Relaxed structures: amorphous Zr65Mg23Zn12

A learned potential made each cell by melting and quenching, and DFT then relaxed it at 0 K.

A cell of the glass, with its volume free (23 Mg, 12 Zn and 65 Zr atoms), relaxed in r2SCAN:
100
Lattice="12.9567 0 0 0 12.9567 0 0 0 12.9567" pbc="T T T"
Zr 8.637 2.102 0.427
Zr 12.403 8.823 0.421
Zr 7.644 12.083 0.383
Zr 7.645 8.703 0.494
Zr 5.477 6.455 0.582
Zr 10.27 10.801 0.733
Zr 2.688 11.882 0.651
Mg 11.615 1.082 0.779
Zr 5.049 1.44 0.968
Zr 2.534 8.78 0.96
Zn 11.578 6.219 1.229
Zr 1.656 1.525 1.436
Zr 8.749 5.492 1.36
Zr 1.403 6.073 1.622
Zr 3.554 4.058 1.741
Zr 5.199 11.509 1.797
Zr 6.53 3.866 1.916
Zr 0.167 11.399 2.024
Zn 5.332 8.842 2.146
Zr 12.578 3.671 2.21
Mg 9.952 8.032 2.278
Zr 7.942 10.45 2.927
Zr 9.95 12.87 2.937
Zr 7.309 0.656 3.124
Mg 9.729 2.961 3.118
Zr 3.682 7.017 3.334
Zr 0.448 8.364 3.276
Zr 6.836 6.826 3.419
Mg 3.22 10.016 3.681
Zr 10.962 10.279 3.802
Zr 12.639 0.791 3.932
Zr 2.692 12.903 3.853
Mg 4.844 1.937 3.959
Zr 11.4 6.077 4.22
Zr 1.853 2.994 4.264
Zn 8.869 5.257 4.344
Mg 4.741 4.652 4.635
Zn 5.472 12.075 4.72
Zr 1.337 5.997 4.795
Mg 7.404 3.216 4.932
Zr 5.844 9.325 5.019
Mg 0.785 10.838 5.04
Zr 11.839 3.228 5.245
Zr 8.869 8.381 5.253
Zr 8.415 11.488 5.587
Zr 9.725 1.109 6.013
Zr 12.092 8.454 6.192
Mg 4.562 7.036 6.389
Zr 2.124 8.532 6.355
Zr 0.861 0.279 6.532
Mg 11.315 11.522 6.496
Zr 6.614 1.009 6.587
Mg 3.564 1.584 6.637
Zr 7.212 5.766 6.56
Zr 3.442 11.401 6.815
Zr 9.686 4.055 6.94
Zn 5.348 3.64 6.984
Zn 10.18 6.8 7.042
Zn 1.198 3.001 7.056
Mg 2.982 4.813 7.064
Zr 12.694 5.444 7.224
Mg 6.273 11.039 7.522
Mg 6.915 8.34 7.958
Mg 11.906 2.307 8.16
Zr 9.675 9.603 8.376
Zr 0.86 10.501 8.355
Mg 8.537 12.714 8.664
Zr 7.246 3.408 8.842
Zr 4.048 8.991 8.832
Zr 1.924 6.883 8.949
Mg 4.891 0.238 9.083
Zr 1.58 0.825 9.06
Zn 4.293 2.865 9.205
Zr 5.076 5.723 9.236
Zr 8.813 6.014 9.166
Zr 11.969 7.908 9.268
Zr 11.666 12.476 9.251
Zr 1.802 4.09 9.834
Mg 11.396 4.74 9.849
Zr 9.583 2.304 10.153
Zr 6.508 10.686 10.415
Mg 3.12 11.419 10.389
Zr 6.922 7.558 10.93
Zn 11.495 10.079 10.874
Mg 6.811 1.245 11.078
Mg 1.528 9.11 11.052
Zr 12.752 2.091 11.18
Zn 8.992 9.88 11.201
Zr 10.04 12.632 11.462
Zr 2.923 1.565 11.574
Zr 7.974 4.669 11.683
Zr 0.189 6.285 11.679
Mg 5.022 3.84 11.795
Zr 3.129 6.417 11.769
Zr 10.057 7.289 11.823
Zr 0.324 12.078 11.804
Zn 5.003 12.349 12.002
Zr 4.716 9.244 12.136
Mg 10.871 4.05 12.622
Zn 1.441 3.902 12.665

A cell of the glass, with its volume free (23 Mg, 12 Zn and 65 Zr atoms), relaxed in r2SCAN:
100
Lattice="12.989 0 0 0 12.989 0 0 0 12.989" pbc="T T T"
Zr 9.447 9.045 0.131
Zr 10.34 4.035 0.39
Zr 2.261 6.113 0.437
Zr 1.468 3.242 0.76
Zr 6.886 6.573 0.773
Zr 12.229 12.869 0.802
Mg 8.487 11.946 1.166
Zr 4.816 4.475 1.355
Mg 1.445 8.778 1.362
Zr 6.464 1.472 1.454
Zr 6.632 9.373 1.546
Zn 3.884 10.174 1.783
Zr 3.555 12.88 1.922
Mg 9.665 1.399 2.006
Zn 12.092 2.525 2.044
Zr 9.616 6.588 2.09
Zr 11.027 10.591 2.056
Mg 12.657 5.207 2.207
Zr 7.857 4.09 2.31
Zn 1.161 0.982 2.39
Mg 4.278 7.589 2.555
Zn 3.426 2.557 2.686
Mg 1.01 11.189 2.889
Zr 6.281 11.905 3.087
Zr 11.862 7.973 3.165
Mg 2.563 5.457 3.495
Zr 8.861 9.151 3.801
Zr 6.938 6.523 3.934
Zr 10.402 3.728 4.024
Zr 11.771 0.55 4.115
Zr 7.651 1.715 4.216
Zr 1.111 3.005 4.231
Zn 9.229 12.086 4.204
Mg 5.103 3.954 4.512
Zn 6.022 9.248 4.491
Zr 3.669 10.923 4.489
Mg 1.553 8.192 4.57
Zr 4.614 0.904 4.654
Zr 11.643 10.48 4.73
Zr 1.71 0.281 5.126
Zr 9.785 6.633 5.157
Mg 12.725 5.545 5.293
Mg 4.164 7.35 5.579
Mg 6.732 11.731 6.104
Zr 7.915 4.267 6.176
Zr 12.169 2.384 6.312
Zn 2.286 5.373 6.349
Zr 9.31 1.051 6.413
Zr 1.226 10.606 6.388
Zr 7.08 7.468 6.623
Zr 11.876 8.106 6.639
Mg 9.366 10.172 6.837
Zr 5.995 2.025 6.925
Zr 11.591 12.233 7.085
Zr 2.942 2.743 7.163
Mg 4.467 9.774 7.184
Zr 3.788 12.7 7.315
Zr 5.149 5.073 7.393
Zr 10.416 4.931 7.571
Mg 1.718 7.769 7.803
Mg 1.075 0.403 8.11
Zn 9.479 7.644 8.082
Zr 0.187 4.524 8.289
Zr 7.166 9.481 8.743
Zr 11.364 1.921 8.841
Zr 12.551 9.894 8.863
Mg 6.498 12.831 8.923
Mg 8.122 2.588 9.077
Zr 7.565 5.834 9.202
Zr 4.679 7.649 9.254
Zr 9.567 12.525 9.278
Zr 2.715 5.302 9.376
Zr 2.186 10.675 9.4
Zr 4.944 2.999 9.692
Zr 11.838 7.005 9.748
Zr 9.942 9.537 10.143
Zr 1.713 2.445 10.187
Zr 4.876 10.451 10.307
Zr 3.673 0.172 10.383
Zr 10.352 4.144 10.465
Zr 12.732 12.445 10.625
Zr 1.579 7.868 11.021
Zr 7.785 11.37 11.224
Zn 6.41 1.066 11.38
Mg 5.238 5.688 11.397
Zr 0.214 4.906 11.454
Zr 6.853 8.53 11.5
Mg 9.212 6.529 11.696
Zr 12.111 2.1 11.822
Zn 3.217 4.149 11.813
Zr 9.189 1.336 11.872
Mg 7.318 3.78 12.119
Zn 10.361 11.697 12.1
Zr 12.515 9.934 12.162
Zn 1.665 0.631 12.54
Mg 2.416 11.03 12.475
Zr 4.196 8.305 12.579
Mg 4.129 1.912 12.653
Zr 11.943 7.16 12.952
Zr 5.463 11.784 12.973

A cell of the glass, with its volume free (23 Mg, 12 Zn and 65 Zr atoms), relaxed in r2SCAN:
100
Lattice="12.9541 0 0 0 12.9541 0 0 0 12.9541" pbc="T T T"
Zr 1.113 2.868 0.037
Mg 9.562 5.616 0.155
Zr 8.873 8.802 0.22
Mg 5.76 9.246 0.237
Mg 10.233 12.166 0.539
Mg 11.732 7.783 0.552
Zr 4.243 2.152 0.707
Zr 0.04 10.573 0.655
Zr 5.058 12.185 0.725
Mg 7.785 0.827 0.794
Zn 12.418 0.752 1.101
Zn 1.735 7.999 1.315
Zr 2.063 12.701 1.51
Mg 4.387 7.145 1.642
Zn 7.728 11.193 1.588
Zr 11.718 3.859 1.961
Mg 7.446 6.647 1.974
Zr 2.579 4.592 2.077
Mg 5.649 4.454 2.213
Zr 8.819 3.892 2.505
Zr 10.333 9.838 2.64
Zr 3.372 9.972 2.562
Zr 0.106 6.138 2.834
Zr 10.258 1.402 2.959
Zr 10.218 6.81 3.034
Zr 0.795 2.033 3.201
Zr 6.899 9.18 3.308
Zr 0.296 9.279 3.411
Zr 3.738 1.272 3.502
Zr 6.542 1.851 3.471
Zr 12.333 12.115 3.573
Zr 5.58 11.814 3.674
Mg 8.756 12.079 4.038
Zr 2.353 7.099 4.217
Mg 5.397 6.62 4.289
Mg 2.201 11.81 4.521
Mg 4.023 4.078 4.774
Zr 8.143 5.545 4.879
Zr 11.033 4.407 5.005
Mg 1.162 4.311 5.055
Zn 9.007 8.445 5.098
Zr 8.699 2.47 5.392
Zr 12.004 7.419 5.442
Zr 4.353 9.291 5.356
Zr 11.798 1.479 5.662
Zn 6.945 0.253 5.841
Zr 11.014 10.354 5.763
Zr 2.016 1.472 6.02
Zn 5.042 1.974 6.069
Zr 7.19 10.405 6.093
Zr 1.273 9.447 6.2
Zr 4.43 12.137 6.407
Zn 0.271 12.166 6.46
Zr 6.279 4.478 6.947
Zr 3.974 6.505 6.912
Zr 6.81 7.575 6.994
Mg 9.346 12.812 7.064
Mg 1.024 6.097 7.183
Mg 9.731 7.074 7.345
Zn 0.249 3.441 7.475
Zr 9.181 4.205 7.655
Zr 3.272 3.68 7.822
Zr 7.192 1.85 8.184
Zr 4.881 9.397 8.202
Zr 2.263 11.265 8.328
Zr 9.229 9.853 8.357
Zr 12.09 8.901 8.452
Zr 4.269 0.838 8.74
Zr 11.014 2.027 8.666
Zr 2.199 8.198 8.835
Zr 6.79 11.873 8.789
Zr 11.663 11.933 8.761
Zr 1.198 1.13 8.861
Mg 11.752 5.415 8.895
Zn 7.627 6.043 9.253
Zr 4.792 6.573 9.684
Zr 5.89 3.823 10.004
Zr 1.938 5.431 10.118
Mg 7.016 8.765 10.216
Zn 0.136 3.165 10.323
Zr 9.115 0.635 10.45
Zr 9.109 3.887 10.517
Zr 9.774 7.349 10.482
Mg 3.103 2.713 10.747
Zr 0.865 10.606 10.72
Zr 4.533 10.841 10.664
Mg 0.058 7.664 11.03
Zr 6.033 0.765 11.119
Zr 10.947 10.109 11.197
Zr 12.275 0.435 11.254
Mg 2.645 0.102 11.535
Zr 7.813 11.24 11.675
Mg 11.955 4.991 11.821
Zr 3.108 7.942 11.768
Zr 6.787 6.353 11.998
Zr 4.102 4.947 12.418
Zr 10.471 2.403 12.8
Mg 7.126 3.41 12.797
Zn 1.284 5.884 12.916
Zn 2.838 10.49 12.867

A cell of the glass, with its volume free (23 Mg, 12 Zn and 65 Zr atoms), relaxed in r2SCAN:
100
Lattice="12.9644 0 0 0 12.9644 0 0 0 12.9644" pbc="T T T"
Mg 9.383 4.988 0.342
Zn 9.725 9.56 0.417
Zr 5.626 9.111 0.523
Mg 12.195 10.683 0.565
Zr 2.242 8.815 0.683
Zr 7.089 0.84 1.109
Zr 4.278 6.582 1.193
Zn 3.553 3.687 1.265
Zr 11.86 3.339 1.351
Zr 11.806 7.672 1.415
Zr 2.138 11.822 1.394
Zr 6.322 4.285 1.508
Zr 8.483 7.404 1.737
Zr 9.968 12.844 1.659
Zr 1.283 5.362 1.76
Zr 7.516 10.773 1.989
Zr 4.279 0.921 2.181
Zr 1.4 2.172 2.187
Zr 8.878 2.886 2.36
Zr 4.646 10.837 2.8
Zr 0.587 9.871 3.149
Zr 12.754 12.744 3.072
Zr 10.245 9.786 3.213
Zr 10.631 5.537 3.271
Zr 6.194 8.094 3.35
Zr 3.126 8.161 3.548
Zr 3.901 5.043 3.684
Zr 8.105 0.361 4.006
Zr 5.992 2.769 4.027
Zr 10.913 2.163 4.092
Zr 7.505 5.233 4.141
Mg 0.464 6.936 4.108
Zr 0.128 3.919 4.603
Zr 2.607 11.864 4.748
Zr 2.841 2.315 4.766
Zr 5.364 0.146 4.998
Zr 8.649 7.472 5.11
Mg 7.38 10.523 5.107
Mg 10.601 12.312 5.107
Mg 11.44 8.054 5.505
Zn 4.607 9.848 5.537
Mg 8.426 2.751 5.823
Zr 5.182 6.988 5.796
Mg 12.791 10.683 5.807
Zr 0.453 0.773 5.954
Zr 2.458 5.826 6.1
Zr 10.469 5.068 6.193
Mg 1.964 8.796 6.369
Zr 4.718 4.016 6.663
Mg 9.818 9.991 6.761
Zr 11.211 2.044 7.136
Zr 3.101 0.796 7.238
Zr 8.516 12.927 7.221
Zr 1.114 3.468 7.309
Zr 7.594 5.25 7.417
Mg 12.867 6.493 7.467
Zr 5.596 11.674 7.529
Zr 6.072 1.667 7.625
Mg 7.037 8.738 7.553
Mg 11.57 11.941 8.123
Zn 12.371 9.263 8.179
Zr 1.788 11.315 8.176
Zr 9.751 7.349 8.396
Zr 4.183 9.309 8.506
Zr 4.151 6.174 8.678
Mg 8.825 2.655 8.912
Zr 11.468 4.305 9.038
Zr 8.396 11.108 9.185
Zr 0.564 1.383 9.28
Mg 3.276 2.978 9.487
Zn 6.76 6.896 9.482
Zr 1.692 8.255 9.594
Zr 6.105 3.883 9.726
Zr 4.13 0.037 9.784
Mg 1.309 5.187 9.801
Zn 11.981 7.215 9.935
Zr 10.4 0.316 10.373
Zr 7.059 0.723 10.424
Mg 8.923 5.155 10.442
Zn 5.864 10.707 10.448
Zr 10.747 9.767 10.524
Mg 0.271 11.43 10.815
Zr 4.492 7.986 11.13
Mg 7.806 8.822 11.138
Mg 2.962 10.529 11.2
Zn 11.813 2.777 11.321
Mg 3.975 4.941 11.652
Mg 2.226 0.53 11.919
Zn 9.911 7.353 11.939
Zn 0.042 8.559 11.893
Zn 7.222 3.435 12.086
Zr 12.146 5.576 12.095
Zn 1.88 6.532 12.128
Zr 4.789 2.063 12.222
Zr 6.634 6.256 12.224
Zr 8.382 11.678 12.156
Zr 9.366 1.976 12.311
Zr 1.376 3.401 12.339
Zr 5.081 11.98 12.835
Mg 12.485 0.681 12.904

A cell of the glass, with its volume free (23 Mg, 12 Zn and 65 Zr atoms), relaxed in r2SCAN:
100
Lattice="12.9652 0 0 0 12.9652 0 0 0 12.9652" pbc="T T T"
Zr 8.511 11.025 0.201
Mg 12.238 4.863 0.266
Zn 4.139 5.559 0.268
Zr 1.055 12.712 0.334
Zr 9.143 0.821 0.706
Zr 0.683 9.689 0.781
Mg 2.104 3.989 0.885
Zr 8.054 8.112 0.898
Zr 4.932 2.836 1.113
Zn 9.897 3.63 1.138
Mg 6.674 5.439 1.494
Zn 5.043 7.578 1.487
Mg 3.969 12.784 1.464
Zr 11.875 1.679 1.589
Mg 11.47 7.396 1.593
Zr 3.437 9.854 1.633
Mg 1.789 6.895 1.734
Zr 11.451 11.383 1.7
Mg 6.703 12.579 2.399
Zr 7.621 2.751 2.474
Mg 1.939 1.789 2.64
Mg 9.339 5.6 2.807
Zr 6.4 9.544 2.982
Mg 0.021 4.209 3.138
Zr 1.423 11.658 3.098
Zr 4.013 5.255 3.215
Zr 9.554 9.096 3.376
Mg 0.24 8.804 3.579
Zr 9.53 12.464 3.642
Zr 4.672 1.792 3.85
Zr 3.371 8.571 4.13
Zr 10.096 2.668 4.162
Zr 12.461 0.733 4.385
Zr 7.108 7.038 4.396
Zr 4.483 11.576 4.463
Zr 11.44 6.552 4.754
Zr 6.405 4.112 4.861
Zr 7.446 1.121 4.982
Zr 1.467 6.264 5.001
Zn 2.351 0.56 5.147
Zr 11.545 10.853 5.064
Zr 7.597 10.824 5.414
Zr 2.577 3.407 5.499
Mg 12.289 3.814 5.911
Zr 9.13 5.062 5.929
Zn 5.585 8.798 5.921
Mg 1.81 10.825 5.885
Zr 4.313 6.23 6.024
Mg 9.593 8.254 6.329
Zr 0.049 8.547 6.531
Zr 10.3 0.655 6.566
Zr 4.834 0.884 6.703
Zn 3.01 8.503 7.022
Zn 9.763 10.84 7.24
Mg 0.437 1.56 7.262
Mg 7.844 2.681 7.436
Zr 4.799 10.949 7.439
Zr 4.936 3.73 7.535
Zn 11.756 6.184 7.476
Zn 2.351 12.706 7.631
Zr 6.753 6.137 7.733
Zr 1.563 4.858 7.849
Zr 12.415 11.559 7.935
Mg 7.598 12.6 7.856
Zr 7.417 9.362 8.096
Mg 10.549 3.554 8.296
Zr 9.234 6.685 8.93
Zr 2.919 2.373 9.059
Mg 3.971 6.298 9.122
Zr 1.15 7.392 9.067
Zr 11.247 8.763 9.114
Zr 2.051 10.176 9.067
Zn 11.392 1.014 9.299
Zn 0.027 3.094 9.476
Zn 4.001 12.636 9.54
Zr 4.858 9.077 9.6
Zr 5.971 1.72 9.722
Zr 7.888 4.359 9.953
Zr 9.767 11.311 10.035
Zr 1.135 0.107 10.176
Zr 8.714 1.157 10.339
Zr 11.831 5.627 10.287
Mg 6.515 11.562 10.278
Zr 4.771 4.092 10.903
Zr 8.026 8.928 10.939
Mg 1.832 5.031 11.009
Zr 12.892 10.575 11.015
Zr 10.462 3.09 11.367
Zr 6.249 6.63 11.5
Zr 3.151 11.133 11.746
Zr 0.253 7.675 11.826
Zr 3.287 7.999 11.85
Zr 3.42 1.527 11.865
Zr 11.326 0.012 11.986
Mg 0.462 2.47 11.961
Zr 10.618 9.098 12.197
Zr 9.363 5.99 12.287
Zr 7.375 3.224 12.399
Mg 6.262 0.324 12.544
Zr 5.706 9.986 12.886

A cell of the glass, with its volume free (23 Mg, 12 Zn and 65 Zr atoms), relaxed in r2SCAN:
100
Lattice="12.9461 0 0 0 12.9461 0 0 0 12.9461" pbc="T T T"
Mg 6.842 9.749 0.168
Mg 1.826 6.803 0.481
Zr 2.162 0.038 0.649
Zn 6.348 7.222 0.65
Zr 10.542 3.257 0.889
Zr 4.313 5.361 0.946
Zr 5.324 2.43 1.044
Zr 7.482 4.67 0.954
Zr 4.015 8.952 1.002
Zr 0.946 9.65 1.042
Zr 10.694 12.924 0.993
Zr 5.124 12.17 1.179
Mg 8.087 1.606 1.744
Mg 0.343 1.93 2.03
Zr 10.091 6.261 2.016
Mg 10.92 9.741 1.952
Mg 8.184 11.504 2.23
Zn -0.001 11.982 2.183
Zr 0.382 4.811 2.354
Zn 12.671 7.511 2.552
Zr 8.202 8.456 2.626
Zr 2.942 11.11 2.922
Zr 3.146 1.689 3.135
Zr 2.748 7.749 3.247
Zr 5.771 6.289 3.309
Zn 8.756 3.999 3.358
Zr 5.44 9.634 3.45
Zr 10.809 1.968 3.584
Zr 3.235 4.644 3.711
Zr 6.075 2.963 3.856
Mg 0.332 9.889 4.07
Zr 5.613 12.865 4.121
Mg 0.544 0.353 4.344
Mg 10.697 8.271 4.529
Zr 10.726 11.624 4.49
Zr 8.575 0.67 4.618
Zr 11.164 4.91 4.583
Zr 8.317 6.543 4.918
Zr 0.825 3.309 4.983
Zr 7.781 10.601 4.992
Zr 0.559 6.627 5.245
Mg 2.965 12.603 5.683
Zr 3.532 6.697 5.939
Mg 2.494 9.6 5.963
Zn 4.886 10.823 5.983
Zr 3.935 2.674 6.105
Mg 5.985 4.847 6.086
Zr 8.942 3.596 6.162
Mg 6.057 8.309 6.171
Zr 11.302 1.177 6.362
Zn 0.308 11.771 6.35
Zr 6.706 1.103 6.689
Mg 12.231 9.38 6.841
Zn 9.209 12.112 6.969
Zr 10.885 6.564 7.238
Zr 9.055 8.952 7.151
Zr 1.406 1.491 7.456
Zr 11.932 3.722 7.522
Zr 1.912 4.678 7.517
Mg 6.694 10.914 7.835
Zr 7.571 6.534 7.949
Zr 1.593 7.624 8.184
Zn 11.595 11.866 8.281
Zr 4.206 12.681 8.426
Mg 9.363 1.813 8.538
Zr 4.136 9.155 8.649
Zr 6.792 3.498 8.706
Zr 4.667 5.789 8.694
Zr 1.602 11.037 8.755
Zr 3.715 2.74 9.136
Zn 9.443 4.783 9.087
Zn 12.278 1.178 9.27
Zr 9.137 10.906 9.513
Zr 6.911 0.561 9.599
Zr 12.496 6.051 9.746
Mg 11.933 9.45 9.686
Zn 0.849 3.263 9.95
Zr 9.681 7.664 9.957
Zr 7.085 8.647 10.116
Mg 1.901 0.63 10.458
Mg 11.002 3.237 10.513
Zr 2.455 5.552 10.604
Zr 5.669 10.935 10.625
Zr 10.236 0.169 10.944
Zr 7.076 5.798 10.935
Zr 1.6 8.568 10.943
Zr 5.16 3.79 11.409
Zr 4.531 7.767 11.385
Zr 4.715 0.751 11.597
Zr 8.094 2.651 11.608
Mg 12.775 11.473 11.747
Zr 2.973 10.893 11.792
Mg 9.878 5.393 11.919
Zr 12.687 1.657 12.228
Zr 9.773 10.281 12.187
Zr 12.845 4.784 12.349
Mg 7.675 12.586 12.388
Mg 11.762 7.802 12.516
Zn 8.688 7.638 12.736
Zr 2.485 3.041 12.811
